Relaxed crystal structures

MoAs23Te12Se24 (Pm), relaxed in r2SCAN+rVV10:
{"group": "Pm", "cell": {"a": 14.285, "b": 11.532, "c": 9.502, "beta": 95.16}, "sites": [["Mo", "1a", 0.2993, 0, 0.8549], ["As", "1a", 0.1182, 0, 0.4345], ["As", "1a", 0.8825, 0, 0.568], ["As", "1a", 0.7042, 0, 0.1356], ["Te", "1a", 0.4681, 0, 0.7184], ["Te", "1a", 0.5242, 0, 0.2782], ["Se", "1a", 0.1406, 0, 0.9671], ["Se", "1a", 0.8619, 0, 0.0361], ["Se", "1a", 0.2671, 0, 0.3308], ["Se", "1a", 0.7336, 0, 0.6702], ["As", "2c", 0.1173, 0.3341, 0.4348], ["As", "2c", 0.883, 0.3329, 0.5681], ["As", "2c", 0.297, 0.3346, 0.8647], ["As", "2c", 0.7043, 0.3334, 0.1363], ["Te", "2c", 0.474, 0.3339, 0.7182], ["Te", "2c", 0.5253, 0.3335, 0.2768], ["Se", "2c", 0.1379, 0.3336, 0.9661], ["Se", "2c", 0.8627, 0.3334, 0.0353], ["Se", "2c", 0.2668, 0.3333, 0.3344], ["Se", "2c", 0.7338, 0.3331, 0.6699], ["As", "2c", 0.6171, 0.167, 0.4317], ["As", "2c", 0.3826, 0.1702, 0.5581], ["As", "2c", 0.7946, 0.1667, 0.8631], ["As", "2c", 0.2041, 0.165, 0.1369], ["Te", "2c", 0.9743, 0.1662, 0.7241], ["Te", "2c", 0.0257, 0.1665, 0.2804], ["Se", "2c", 0.6361, 0.1666, 0.9639], ["Se", "2c", 0.3606, 0.1639, 0.03], ["Se", "2c", 0.766, 0.1666, 0.3296], ["Se", "2c", 0.2383, 0.1619, 0.674], ["As", "1b", 0.6169, 0.5, 0.4323], ["As", "1b", 0.3795, 0.5, 0.5634], ["As", "1b", 0.7953, 0.5, 0.8635], ["As", "1b", 0.2052, 0.5, 0.1376], ["Te", "1b", 0.9744, 0.5, 0.723], ["Te", "1b", 0.0265, 0.5, 0.2785], ["Se", "1b", 0.6367, 0.5, 0.9642], ["Se", "1b", 0.3641, 0.5, 0.0359], ["Se", "1b", 0.7657, 0.5, 0.3296], ["Se", "1b", 0.2322, 0.5, 0.6696]]}

MoAs23Te12Se24 (Pm), relaxed in vdW-DF-cx:
{"group": "Pm", "cell": {"a": 13.816, "b": 11.574, "c": 9.31, "beta": 96.16}, "sites": [["Mo", "1a", 0.2988, 0, 0.8531], ["As", "1a", 0.1187, 0, 0.448], ["As", "1a", 0.8813, 0, 0.5539], ["As", "1a", 0.7014, 0, 0.1373], ["Te", "1a", 0.4711, 0, 0.7194], ["Te", "1a", 0.5207, 0, 0.2793], ["Se", "1a", 0.136, 0, 0.9641], ["Se", "1a", 0.8683, 0, 0.036], ["Se", "1a", 0.2725, 0, 0.3365], ["Se", "1a", 0.7274, 0, 0.6639], ["As", "2c", 0.1166, 0.3345, 0.4473], ["As", "2c", 0.8816, 0.3326, 0.554], ["As", "2c", 0.2996, 0.3342, 0.8615], ["As", "2c", 0.7016, 0.3332, 0.1382], ["Te", "2c", 0.4771, 0.3338, 0.718], ["Te", "2c", 0.5218, 0.3334, 0.2783], ["Se", "2c", 0.1302, 0.334, 0.9657], ["Se", "2c", 0.8693, 0.3332, 0.0352], ["Se", "2c", 0.2719, 0.3326, 0.3397], ["Se", "2c", 0.7273, 0.333, 0.6638], ["As", "2c", 0.6175, 0.1669, 0.4451], ["As", "2c", 0.3839, 0.1692, 0.5446], ["As", "2c", 0.7974, 0.1667, 0.8609], ["As", "2c", 0.2007, 0.1666, 0.1397], ["Te", "2c", 0.9774, 0.1661, 0.7221], ["Te", "2c", 0.0217, 0.1664, 0.2818], ["Se", "2c", 0.6293, 0.1665, 0.9647], ["Se", "2c", 0.3649, 0.1621, 0.0279], ["Se", "2c", 0.7721, 0.1667, 0.3367], ["Se", "2c", 0.2344, 0.1597, 0.6681], ["As", "1b", 0.617, 0.5, 0.4457], ["As", "1b", 0.3795, 0.5, 0.5501], ["As", "1b", 0.798, 0.5, 0.8614], ["As", "1b", 0.2012, 0.5, 0.1365], ["Te", "1b", 0.9772, 0.5, 0.7204], ["Te", "1b", 0.0225, 0.5, 0.2795], ["Se", "1b", 0.6302, 0.5, 0.9648], ["Se", "1b", 0.3702, 0.5, 0.0341], ["Se", "1b", 0.7716, 0.5, 0.3371], ["Se", "1b", 0.2263, 0.5, 0.6622]]}

MoSbAs22Te12Se24 (Pm), relaxed in r2SCAN+rVV10:
{"group": "Pm", "cell": {"a": 14.285, "b": 11.568, "c": 9.541, "beta": 95.33}, "sites": [["Mo", "1a", 0.3015, 0, 0.8551], ["As", "1a", 0.1189, 0, 0.432], ["As", "1a", 0.8794, 0, 0.5665], ["As", "1a", 0.7047, 0, 0.1363], ["Te", "1a", 0.4702, 0, 0.7212], ["Te", "1a", 0.5243, 0, 0.278], ["Se", "1a", 0.1418, 0, 0.9671], ["Se", "1a", 0.8618, 0, 0.0364], ["Se", "1a", 0.2677, 0, 0.3286], ["Se", "1a", 0.7316, 0, 0.6719], ["As", "2c", 0.1177, 0.3306, 0.4405], ["As", "2c", 0.8821, 0.3336, 0.5705], ["As", "2c", 0.2983, 0.3323, 0.8607], ["As", "2c", 0.7041, 0.3339, 0.1363], ["Te", "2c", 0.4739, 0.3342, 0.7157], ["Te", "2c", 0.5245, 0.3333, 0.2762], ["Se", "2c", 0.1366, 0.324, 0.9558], ["Se", "2c", 0.8624, 0.3339, 0.0359], ["Se", "2c", 0.2685, 0.3275, 0.3435], ["Se", "2c", 0.7331, 0.333, 0.6714], ["As", "2c", 0.617, 0.1671, 0.4307], ["As", "2c", 0.3847, 0.1686, 0.5579], ["As", "2c", 0.7937, 0.1667, 0.8635], ["As", "2c", 0.2045, 0.1627, 0.1342], ["Te", "2c", 0.973, 0.1646, 0.7219], ["Te", "2c", 0.0263, 0.1669, 0.2801], ["Se", "2c", 0.636, 0.1669, 0.9649], ["Se", "2c", 0.3618, 0.1643, 0.0295], ["Se", "2c", 0.7659, 0.1668, 0.3297], ["Se", "2c", 0.2406, 0.1599, 0.6733], ["As", "1b", 0.6156, 0.5, 0.4312], ["As", "1b", 0.378, 0.5, 0.5614], ["As", "1b", 0.795, 0.5, 0.8653], ["Sb", "1b", 0.2045, 0.5, 0.139], ["Te", "1b", 0.9736, 0.5, 0.7267], ["Te", "1b", 0.0218, 0.5, 0.295], ["Se", "1b", 0.6362, 0.5, 0.9659], ["Se", "1b", 0.3713, 0.5, 0.0261], ["Se", "1b", 0.7646, 0.5, 0.3303], ["Se", "1b", 0.2315, 0.5, 0.6693]]}

ScMoAs22Te12Se24 (Pm), relaxed in r2SCAN+rVV10:
{"group": "Pm", "cell": {"a": 14.282, "b": 11.546, "c": 9.518, "beta": 95.34}, "sites": [["Mo", "1a", 0.299, 0, 0.8533], ["As", "1a", 0.1214, 0, 0.436], ["As", "1a", 0.8819, 0, 0.5671], ["As", "1a", 0.7045, 0, 0.1354], ["Te", "1a", 0.4696, 0, 0.7217], ["Te", "1a", 0.524, 0, 0.2762], ["Se", "1a", 0.1403, 0, 0.9664], ["Se", "1a", 0.8622, 0, 0.0366], ["Se", "1a", 0.2682, 0, 0.3288], ["Se", "1a", 0.7335, 0, 0.6709], ["As", "2c", 0.1168, 0.333, 0.4368], ["As", "2c", 0.883, 0.3329, 0.5695], ["As", "2c", 0.2959, 0.3363, 0.8677], ["As", "2c", 0.705, 0.3336, 0.1362], ["Te", "2c", 0.4746, 0.3338, 0.7179], ["Te", "2c", 0.5249, 0.3336, 0.2744], ["Se", "2c", 0.1378, 0.3312, 0.9662], ["Se", "2c", 0.8635, 0.3334, 0.0363], ["Se", "2c", 0.2652, 0.3338, 0.3349], ["Se", "2c", 0.734, 0.3331, 0.6707], ["As", "2c", 0.6165, 0.1672, 0.4298], ["As", "2c", 0.3853, 0.1685, 0.5594], ["As", "2c", 0.7947, 0.1665, 0.8631], ["As", "2c", 0.2029, 0.1634, 0.1344], ["Te", "2c", 0.9744, 0.1653, 0.7232], ["Te", "2c", 0.0257, 0.1658, 0.282], ["Se", "2c", 0.6365, 0.1667, 0.9635], ["Se", "2c", 0.3599, 0.1639, 0.03], ["Se", "2c", 0.7657, 0.1669, 0.3294], ["Se", "2c", 0.2397, 0.161, 0.6703], ["As", "1b", 0.6159, 0.5, 0.4308], ["As", "1b", 0.3794, 0.5, 0.566], ["As", "1b", 0.7957, 0.5, 0.8645], ["Sc", "1b", 0.2048, 0.5, 0.1461], ["Te", "1b", 0.9756, 0.5, 0.7236], ["Te", "1b", 0.0249, 0.5, 0.2819], ["Se", "1b", 0.6377, 0.5, 0.9634], ["Se", "1b", 0.3668, 0.5, 0.0315], ["Se", "1b", 0.765, 0.5, 0.3298], ["Se", "1b", 0.2314, 0.5, 0.6701]]}

MoAs23Te12Se24 (P1), relaxed in r2SCAN+rVV10:
{"group": "P1", "cell": {"a": 21.509, "b": 7.689, "c": 9.505, "alpha": 90, "beta": 95.14, "gamma": 84.83}, "sites": [["Mo", "1a", 0.1994, 0.9502, 0.8535], ["As", "1a", 0.1988, 0.4503, 0.868], ["As", "1a", 0.0804, 0.98, 0.4372], ["As", "1a", 0.0777, 0.4807, 0.4359], ["Te", "1a", 0.3118, 0.9218, 0.7173], ["Te", "1a", 0.3164, 0.4207, 0.7155], ["Se", "1a", 0.0939, 0.9767, 0.9689], ["Se", "1a", 0.0921, 0.4771, 0.9656], ["Se", "1a", 0.1789, 0.9552, 0.3297], ["Se", "1a", 0.1781, 0.4554, 0.3388], ["As", "1a", 0.2544, 0.1914, 0.5562], ["As", "1a", 0.2543, 0.6814, 0.5562], ["As", "1a", 0.136, 0.2135, 0.1377], ["As", "1a", 0.136, 0.7187, 0.1377], ["Te", "1a", 0.0179, 0.2449, 0.2815], ["Te", "1a", 0.0179, 0.7468, 0.2817], ["Se", "1a", 0.2408, 0.186, 0.0296], ["Se", "1a", 0.2407, 0.6935, 0.0295], ["Se", "1a", 0.1584, 0.2016, 0.6721], ["Se", "1a", 0.1583, 0.7195, 0.6721], ["As", "1a", 0.4109, 0.1484, 0.4294], ["As", "1a", 0.411, 0.6467, 0.4295], ["As", "1a", 0.5295, 0.1177, 0.861], ["As", "1a", 0.5295, 0.6175, 0.861], ["Te", "1a", 0.649, 0.0874, 0.7215], ["Te", "1a", 0.649, 0.5878, 0.7213], ["Se", "1a", 0.4237, 0.1441, 0.962], ["Se", "1a", 0.4237, 0.6445, 0.962], ["Se", "1a", 0.5102, 0.1228, 0.3274], ["Se", "1a", 0.5103, 0.6222, 0.3274], ["As", "1a", 0.5881, 0.353, 0.5658], ["As", "1a", 0.5878, 0.8531, 0.5657], ["As", "1a", 0.4692, 0.3828, 0.1337], ["As", "1a", 0.4691, 0.8829, 0.1338], ["Te", "1a", 0.3497, 0.4131, 0.274], ["Te", "1a", 0.3493, 0.9131, 0.2757], ["Se", "1a", 0.5748, 0.3563, 0.0331], ["Se", "1a", 0.5745, 0.8565, 0.0339], ["Se", "1a", 0.4887, 0.3782, 0.6678], ["Se", "1a", 0.4885, 0.8781, 0.6683], ["As", "1a", 0.7454, 0.3138, 0.4339], ["As", "1a", 0.7454, 0.8138, 0.4339], ["As", "1a", 0.8639, 0.2839, 0.8651], ["As", "1a", 0.864, 0.784, 0.8651], ["Te", "1a", 0.9838, 0.253, 0.7252], ["Te", "1a", 0.9838, 0.7547, 0.7252], ["Se", "1a", 0.7584, 0.3107, 0.9659], ["Se", "1a", 0.7584, 0.8104, 0.9659], ["Se", "1a", 0.8447, 0.2888, 0.3313], ["Se", "1a", 0.8447, 0.7888, 0.3313], ["As", "1a", 0.923, 0.5193, 0.57], ["As", "1a", 0.9223, 0.0194, 0.5694], ["As", "1a", 0.8037, 0.5492, 0.1381], ["As", "1a", 0.8036, 0.0492, 0.138], ["Te", "1a", 0.6841, 0.5794, 0.2787], ["Te", "1a", 0.684, 0.0794, 0.2792], ["Se", "1a", 0.9092, 0.5227, 0.0372], ["Se", "1a", 0.909, 0.0228, 0.0371], ["Se", "1a", 0.8234, 0.5444, 0.6713], ["Se", "1a", 0.8229, 0.0445, 0.6716]]}

CrMoAs22Te12Se24 (P1), relaxed in r2SCAN+rVV10:
{"group": "P1", "cell": {"a": 21.47, "b": 7.673, "c": 9.488, "alpha": 90, "beta": 95.26, "gamma": 84.84}, "sites": [["Mo", "1a", 0.2023, 0.9495, 0.8537], ["Cr", "1a", 0.2017, 0.4497, 0.8535], ["As", "1a", 0.0793, 0.9803, 0.434], ["As", "1a", 0.0784, 0.4805, 0.4342], ["Te", "1a", 0.313, 0.9216, 0.7113], ["Te", "1a", 0.3117, 0.422, 0.7177], ["Se", "1a", 0.0966, 0.976, 0.9678], ["Se", "1a", 0.0978, 0.4757, 0.9643], ["Se", "1a", 0.1805, 0.9549, 0.3395], ["Se", "1a", 0.1797, 0.4551, 0.3388], ["As", "1a", 0.2544, 0.1889, 0.5472], ["As", "1a", 0.2544, 0.6841, 0.5472], ["As", "1a", 0.1392, 0.2177, 0.1333], ["As", "1a", 0.1392, 0.7129, 0.1332], ["Te", "1a", 0.0184, 0.2454, 0.279], ["Te", "1a", 0.0184, 0.746, 0.279], ["Se", "1a", 0.2415, 0.1945, 0.0222], ["Se", "1a", 0.2415, 0.6848, 0.0222], ["Se", "1a", 0.1622, 0.2139, 0.6783], ["Se", "1a", 0.1622, 0.7053, 0.6783], ["As", "1a", 0.4096, 0.1475, 0.4275], ["As", "1a", 0.4096, 0.648, 0.4275], ["As", "1a", 0.5289, 0.1177, 0.8602], ["As", "1a", 0.5289, 0.618, 0.8602], ["Te", "1a", 0.6487, 0.088, 0.7218], ["Te", "1a", 0.6487, 0.5875, 0.7218], ["Se", "1a", 0.4227, 0.1441, 0.9601], ["Se", "1a", 0.4227, 0.6449, 0.9601], ["Se", "1a", 0.5093, 0.1228, 0.3269], ["Se", "1a", 0.5093, 0.6225, 0.3269], ["As", "1a", 0.5873, 0.3532, 0.5652], ["As", "1a", 0.5877, 0.8531, 0.5652], ["As", "1a", 0.4684, 0.3831, 0.1327], ["As", "1a", 0.4683, 0.8831, 0.1321], ["Te", "1a", 0.3482, 0.4133, 0.2727], ["Te", "1a", 0.348, 0.9133, 0.2714], ["Se", "1a", 0.5741, 0.3565, 0.0342], ["Se", "1a", 0.5742, 0.8565, 0.0339], ["Se", "1a", 0.4879, 0.3783, 0.6676], ["Se", "1a", 0.4883, 0.8782, 0.6674], ["As", "1a", 0.7455, 0.3138, 0.4354], ["As", "1a", 0.7454, 0.8137, 0.4354], ["As", "1a", 0.8645, 0.2838, 0.8665], ["As", "1a", 0.8644, 0.7839, 0.8664], ["Te", "1a", 0.9847, 0.2534, 0.7284], ["Te", "1a", 0.9847, 0.7539, 0.7284], ["Se", "1a", 0.7586, 0.3105, 0.9664], ["Se", "1a", 0.7585, 0.8105, 0.9663], ["Se", "1a", 0.845, 0.2887, 0.3332], ["Se", "1a", 0.845, 0.7887, 0.3332], ["As", "1a", 0.9239, 0.5191, 0.5717], ["As", "1a", 0.9237, 0.0191, 0.5714], ["As", "1a", 0.8038, 0.5492, 0.1394], ["As", "1a", 0.8038, 0.0492, 0.1395], ["Te", "1a", 0.6839, 0.5793, 0.2799], ["Te", "1a", 0.6839, 0.0793, 0.2799], ["Se", "1a", 0.9095, 0.5226, 0.0395], ["Se", "1a", 0.9095, 0.0226, 0.0394], ["Se", "1a", 0.8239, 0.5442, 0.6722], ["Se", "1a", 0.8238, 0.0442, 0.6723]]}

InMoAs22Te12Se24 (P1), relaxed in r2SCAN+rVV10:
{"group": "P1", "cell": {"a": 21.499, "b": 7.701, "c": 9.523, "alpha": 90.01, "beta": 95.36, "gamma": 84.88}, "sites": [["Mo", "1a", 0.2009, 0.9498, 0.8543], ["In", "1a", 0.2006, 0.4498, 0.8638], ["As", "1a", 0.0782, 0.9804, 0.4369], ["As", "1a", 0.0779, 0.4804, 0.4348], ["Te", "1a", 0.3122, 0.922, 0.7134], ["Te", "1a", 0.3167, 0.4209, 0.7026], ["Se", "1a", 0.095, 0.9761, 0.9673], ["Se", "1a", 0.088, 0.4779, 0.9752], ["Se", "1a", 0.1777, 0.9556, 0.3362], ["Se", "1a", 0.1787, 0.4553, 0.3386], ["As", "1a", 0.2546, 0.1865, 0.546], ["As", "1a", 0.2546, 0.686, 0.546], ["As", "1a", 0.136, 0.2151, 0.1368], ["As", "1a", 0.136, 0.7168, 0.1368], ["Te", "1a", 0.0175, 0.2449, 0.2812], ["Te", "1a", 0.0175, 0.7461, 0.2812], ["Se", "1a", 0.2418, 0.1763, 0.0351], ["Se", "1a", 0.2418, 0.7028, 0.0351], ["Se", "1a", 0.1607, 0.2021, 0.6705], ["Se", "1a", 0.1607, 0.7175, 0.6705], ["As", "1a", 0.412, 0.1477, 0.4275], ["As", "1a", 0.412, 0.6464, 0.4275], ["As", "1a", 0.5293, 0.1181, 0.8594], ["As", "1a", 0.5293, 0.6173, 0.8594], ["Te", "1a", 0.6493, 0.0871, 0.722], ["Te", "1a", 0.6493, 0.5884, 0.7221], ["Se", "1a", 0.4235, 0.1448, 0.9597], ["Se", "1a", 0.4234, 0.6433, 0.9597], ["Se", "1a", 0.5108, 0.1219, 0.3245], ["Se", "1a", 0.5108, 0.6228, 0.3245], ["As", "1a", 0.5889, 0.3528, 0.566], ["As", "1a", 0.588, 0.853, 0.5657], ["As", "1a", 0.469, 0.3829, 0.1307], ["As", "1a", 0.4695, 0.8828, 0.1324], ["Te", "1a", 0.3501, 0.4125, 0.2727], ["Te", "1a", 0.3497, 0.9126, 0.2759], ["Se", "1a", 0.5747, 0.3565, 0.0313], ["Se", "1a", 0.5744, 0.8566, 0.0325], ["Se", "1a", 0.4893, 0.3777, 0.666], ["Se", "1a", 0.4886, 0.8779, 0.6667], ["As", "1a", 0.7456, 0.3137, 0.4339], ["As", "1a", 0.7456, 0.8137, 0.4339], ["As", "1a", 0.8638, 0.2841, 0.8665], ["As", "1a", 0.8639, 0.784, 0.8665], ["Te", "1a", 0.984, 0.2538, 0.7283], ["Te", "1a", 0.984, 0.7543, 0.7283], ["Se", "1a", 0.7584, 0.3101, 0.9668], ["Se", "1a", 0.7584, 0.8106, 0.967], ["Se", "1a", 0.8449, 0.289, 0.3323], ["Se", "1a", 0.8449, 0.7886, 0.3322], ["As", "1a", 0.9231, 0.5192, 0.5727], ["As", "1a", 0.923, 0.0192, 0.5722], ["As", "1a", 0.8038, 0.5491, 0.1391], ["As", "1a", 0.8037, 0.0491, 0.1389], ["Te", "1a", 0.6841, 0.579, 0.2793], ["Te", "1a", 0.6841, 0.0789, 0.2792], ["Se", "1a", 0.9089, 0.5228, 0.0385], ["Se", "1a", 0.9091, 0.0228, 0.0383], ["Se", "1a", 0.8233, 0.5441, 0.6726], ["Se", "1a", 0.8233, 0.0441, 0.6724]]}

InMoAs22Te12Se24 (Pm), relaxed in r2SCAN+rVV10:
{"group": "Pm", "cell": {"a": 14.272, "b": 11.547, "c": 9.529, "beta": 95.28}, "sites": [["Mo", "1a", 0.2999, 0, 0.8545], ["As", "1a", 0.1203, 0, 0.4346], ["As", "1a", 0.8807, 0, 0.5667], ["As", "1a", 0.7046, 0, 0.1356], ["Te", "1a", 0.4692, 0, 0.7201], ["Te", "1a", 0.5239, 0, 0.2766], ["Se", "1a", 0.1405, 0, 0.967], ["Se", "1a", 0.8624, 0, 0.0364], ["Se", "1a", 0.2683, 0, 0.3303], ["Se", "1a", 0.7327, 0, 0.6718], ["As", "2c", 0.1168, 0.331, 0.443], ["As", "2c", 0.8824, 0.333, 0.5697], ["As", "2c", 0.2992, 0.3344, 0.8632], ["As", "2c", 0.7052, 0.3336, 0.1362], ["Te", "2c", 0.4739, 0.334, 0.716], ["Te", "2c", 0.5247, 0.3337, 0.274], ["Se", "2c", 0.1374, 0.3269, 0.9613], ["Se", "2c", 0.8637, 0.3336, 0.0359], ["Se", "2c", 0.2645, 0.3336, 0.3392], ["Se", "2c", 0.7336, 0.3331, 0.6715], ["As", "2c", 0.6162, 0.1673, 0.4297], ["As", "2c", 0.3844, 0.1683, 0.5578], ["As", "2c", 0.7947, 0.1665, 0.8634], ["As", "2c", 0.203, 0.1637, 0.1341], ["Te", "2c", 0.9739, 0.1649, 0.7223], ["Te", "2c", 0.0258, 0.1665, 0.282], ["Se", "2c", 0.6365, 0.1668, 0.9645], ["Se", "2c", 0.361, 0.1642, 0.0294], ["Se", "2c", 0.7657, 0.1668, 0.3297], ["Se", "2c", 0.2397, 0.1606, 0.672], ["As", "1b", 0.6159, 0.5, 0.43], ["As", "1b", 0.3779, 0.5, 0.5618], ["As", "1b", 0.7958, 0.5, 0.8649], ["In", "1b", 0.2051, 0.5, 0.138], ["Te", "1b", 0.9753, 0.5, 0.7234], ["Te", "1b", 0.0281, 0.5, 0.2889], ["Se", "1b", 0.6378, 0.5, 0.9643], ["Se", "1b", 0.3714, 0.5, 0.0262], ["Se", "1b", 0.7653, 0.5, 0.3299], ["Se", "1b", 0.2313, 0.5, 0.6697]]}

SnMoAs22Te12Se24 (P1), relaxed in r2SCAN+rVV10:
{"group": "P1", "cell": {"a": 21.513, "b": 7.722, "c": 9.511, "alpha": 90, "beta": 95.44, "gamma": 84.85}, "sites": [["Mo", "1a", 0.2003, 0.95, 0.8566], ["Sn", "1a", 0.2003, 0.45, 0.8642], ["As", "1a", 0.0783, 0.9805, 0.4381], ["As", "1a", 0.0779, 0.4806, 0.436], ["Te", "1a", 0.3121, 0.922, 0.7176], ["Te", "1a", 0.3194, 0.4202, 0.7011], ["Se", "1a", 0.0944, 0.9765, 0.9687], ["Se", "1a", 0.0869, 0.4783, 0.9758], ["Se", "1a", 0.1771, 0.9558, 0.3355], ["Se", "1a", 0.1784, 0.4555, 0.3404], ["As", "1a", 0.2553, 0.187, 0.5507], ["As", "1a", 0.2553, 0.6855, 0.5507], ["As", "1a", 0.1351, 0.2141, 0.1388], ["As", "1a", 0.1351, 0.7185, 0.1388], ["Te", "1a", 0.0173, 0.245, 0.2822], ["Te", "1a", 0.0173, 0.7464, 0.2823], ["Se", "1a", 0.2412, 0.1727, 0.0366], ["Se", "1a", 0.2412, 0.7069, 0.0366], ["Se", "1a", 0.1603, 0.1969, 0.6729], ["Se", "1a", 0.1603, 0.723, 0.6729], ["As", "1a", 0.412, 0.1484, 0.4276], ["As", "1a", 0.412, 0.6457, 0.4276], ["As", "1a", 0.5297, 0.1185, 0.8596], ["As", "1a", 0.5297, 0.6167, 0.8596], ["Te", "1a", 0.6494, 0.0867, 0.7214], ["Te", "1a", 0.6494, 0.5887, 0.7213], ["Se", "1a", 0.4239, 0.1452, 0.9599], ["Se", "1a", 0.4239, 0.6429, 0.9599], ["Se", "1a", 0.5109, 0.1218, 0.325], ["Se", "1a", 0.5109, 0.6229, 0.3249], ["As", "1a", 0.5893, 0.3527, 0.5657], ["As", "1a", 0.5878, 0.8531, 0.5651], ["As", "1a", 0.4693, 0.3827, 0.1308], ["As", "1a", 0.4698, 0.8826, 0.1328], ["Te", "1a", 0.3507, 0.4124, 0.2707], ["Te", "1a", 0.3496, 0.9126, 0.2767], ["Se", "1a", 0.5753, 0.3562, 0.0305], ["Se", "1a", 0.5745, 0.8564, 0.033], ["Se", "1a", 0.4898, 0.3776, 0.6659], ["Se", "1a", 0.4887, 0.8779, 0.6666], ["As", "1a", 0.7455, 0.3137, 0.4338], ["As", "1a", 0.7455, 0.8137, 0.4339], ["As", "1a", 0.8638, 0.2841, 0.8664], ["As", "1a", 0.8639, 0.7841, 0.8665], ["Te", "1a", 0.9838, 0.2535, 0.7273], ["Te", "1a", 0.9838, 0.7547, 0.7274], ["Se", "1a", 0.7585, 0.3104, 0.9667], ["Se", "1a", 0.7585, 0.8105, 0.9669], ["Se", "1a", 0.8448, 0.2889, 0.3324], ["Se", "1a", 0.8448, 0.7888, 0.3323], ["As", "1a", 0.9229, 0.5193, 0.5721], ["As", "1a", 0.9224, 0.0195, 0.5716], ["As", "1a", 0.8037, 0.5492, 0.1389], ["As", "1a", 0.8038, 0.0491, 0.1389], ["Te", "1a", 0.6842, 0.579, 0.2788], ["Te", "1a", 0.6842, 0.079, 0.2789], ["Se", "1a", 0.909, 0.5228, 0.0385], ["Se", "1a", 0.9091, 0.0228, 0.0383], ["Se", "1a", 0.8233, 0.5442, 0.6726], ["Se", "1a", 0.823, 0.0443, 0.6727]]}

VMoAs22Te12Se24 (P1), relaxed in r2SCAN+rVV10:
{"group": "P1", "cell": {"a": 21.491, "b": 7.685, "c": 9.476, "alpha": 90.15, "beta": 95.39, "gamma": 84.68}, "sites": [["Mo", "1a", 0.1978, 0.9521, 0.8551], ["As", "1a", 0.1988, 0.4438, 0.8731], ["As", "1a", 0.0801, 0.9775, 0.4432], ["As", "1a", 0.0762, 0.4807, 0.4383], ["Te", "1a", 0.3113, 0.9244, 0.7181], ["Te", "1a", 0.3166, 0.4206, 0.7145], ["Se", "1a", 0.0942, 0.9786, 0.9746], ["Se", "1a", 0.094, 0.4685, 0.9752], ["Se", "1a", 0.1754, 0.965, 0.3247], ["Se", "1a", 0.174, 0.4439, 0.3299], ["As", "1a", 0.2532, 0.1925, 0.5563], ["As", "1a", 0.2556, 0.6839, 0.558], ["V", "1a", 0.1353, 0.215, 0.147], ["As", "1a", 0.1345, 0.7205, 0.1337], ["Te", "1a", 0.0209, 0.242, 0.2787], ["Te", "1a", 0.017, 0.7473, 0.2844], ["Se", "1a", 0.2397, 0.1883, 0.0301], ["Se", "1a", 0.2397, 0.6955, 0.0297], ["Se", "1a", 0.1573, 0.2039, 0.6737], ["Se", "1a", 0.1583, 0.722, 0.668], ["As", "1a", 0.4103, 0.1506, 0.4276], ["As", "1a", 0.4097, 0.6491, 0.4275], ["As", "1a", 0.5293, 0.1177, 0.8596], ["As", "1a", 0.5295, 0.6175, 0.86], ["Te", "1a", 0.6493, 0.0869, 0.7209], ["Te", "1a", 0.6492, 0.5873, 0.7212], ["Se", "1a", 0.4235, 0.1448, 0.9591], ["Se", "1a", 0.4233, 0.6452, 0.9591], ["Se", "1a", 0.5098, 0.1237, 0.326], ["Se", "1a", 0.5094, 0.6233, 0.3267], ["As", "1a", 0.5882, 0.3523, 0.5645], ["As", "1a", 0.5879, 0.8525, 0.5645], ["As", "1a", 0.4688, 0.3845, 0.1323], ["As", "1a", 0.4686, 0.8848, 0.132], ["Te", "1a", 0.3489, 0.4144, 0.2707], ["Te", "1a", 0.3484, 0.9159, 0.2724], ["Se", "1a", 0.5747, 0.3574, 0.0331], ["Se", "1a", 0.5744, 0.8569, 0.0338], ["Se", "1a", 0.4886, 0.3783, 0.6659], ["Se", "1a", 0.4885, 0.8788, 0.6666], ["As", "1a", 0.7459, 0.3139, 0.4352], ["As", "1a", 0.7456, 0.8141, 0.4352], ["As", "1a", 0.8649, 0.2817, 0.8672], ["As", "1a", 0.8649, 0.7819, 0.8674], ["Te", "1a", 0.9854, 0.2505, 0.7286], ["Te", "1a", 0.9852, 0.7517, 0.7301], ["Se", "1a", 0.7592, 0.3095, 0.9657], ["Se", "1a", 0.759, 0.8091, 0.9664], ["Se", "1a", 0.8452, 0.2877, 0.333], ["Se", "1a", 0.8451, 0.788, 0.3334], ["As", "1a", 0.9244, 0.5171, 0.573], ["As", "1a", 0.924, 0.0157, 0.5727], ["As", "1a", 0.8042, 0.5489, 0.1398], ["As", "1a", 0.8042, 0.0488, 0.1399], ["Te", "1a", 0.6845, 0.5792, 0.2788], ["Te", "1a", 0.6844, 0.0795, 0.2789], ["Se", "1a", 0.9103, 0.5216, 0.0404], ["Se", "1a", 0.9101, 0.0215, 0.0401], ["Se", "1a", 0.8245, 0.5429, 0.6726], ["Se", "1a", 0.8242, 0.0429, 0.6732]]}
